Relaxed structures: Fm-3m Ir(100) on Fm-3m Ca(100)

2 cells of Ir(100) on 1 of Ca(100), with [010] along [011]; the film is strained by +2.5% and +2.5% in the plane and −1.8% along its normal. The learned potential PET-MAD placed the film on the substrate, for up to three pairs of terminations. DFT then relaxed up to 6 Å on each side of the interface, with the rest of the substrate held and the rest of the film rigid, and the same atoms of each slab alone.

The interface (Ca5Ir14), relaxed in r2SCAN+rVV10:
19
Lattice="3.928 0 0 0 3.928 0 0 0 38.4" pbc="T T F"
Ca 3.927 3.919 6.931
Ca 1.961 1.96 9.615
Ca 0 0 12.375
Ca 1.966 1.961 15.108
Ca 0.007 3.919 18.136
Ir 0.01 1.951 20.359
Ir 1.973 3.913 20.359
Ir 1.974 1.949 22.123
Ir 0.009 3.915 22.151
Ir 0.01 1.95 24.052
Ir 1.974 3.913 24.052
Ir 1.974 1.95 25.921
Ir 0.01 3.914 25.921
Ir 0.01 1.95 27.818
Ir 1.974 3.914 27.818
Ir 1.976 1.948 29.716
Ir 0.012 3.912 29.716
Ir 0.014 1.948 31.487
Ir 1.978 3.912 31.487

The strained slab of Fm-3m Ir(100) alone (Ir14), relaxed in r2SCAN+rVV10:
14
Lattice="3.928 0 0 0 3.928 0 0 0 25.6" pbc="T T F"
Ir 0.011 1.946 7.259
Ir 1.975 3.91 7.259
Ir 1.974 1.946 9.017
Ir 0.011 3.91 9.017
Ir 0.011 1.946 10.942
Ir 1.975 3.91 10.942
Ir 1.975 1.946 12.799
Ir 0.011 3.91 12.799
Ir 0.011 1.946 14.697
Ir 1.975 3.91 14.697
Ir 1.976 1.944 16.594
Ir 0.012 3.908 16.594
Ir 0.015 1.944 18.365
Ir 1.979 3.908 18.365
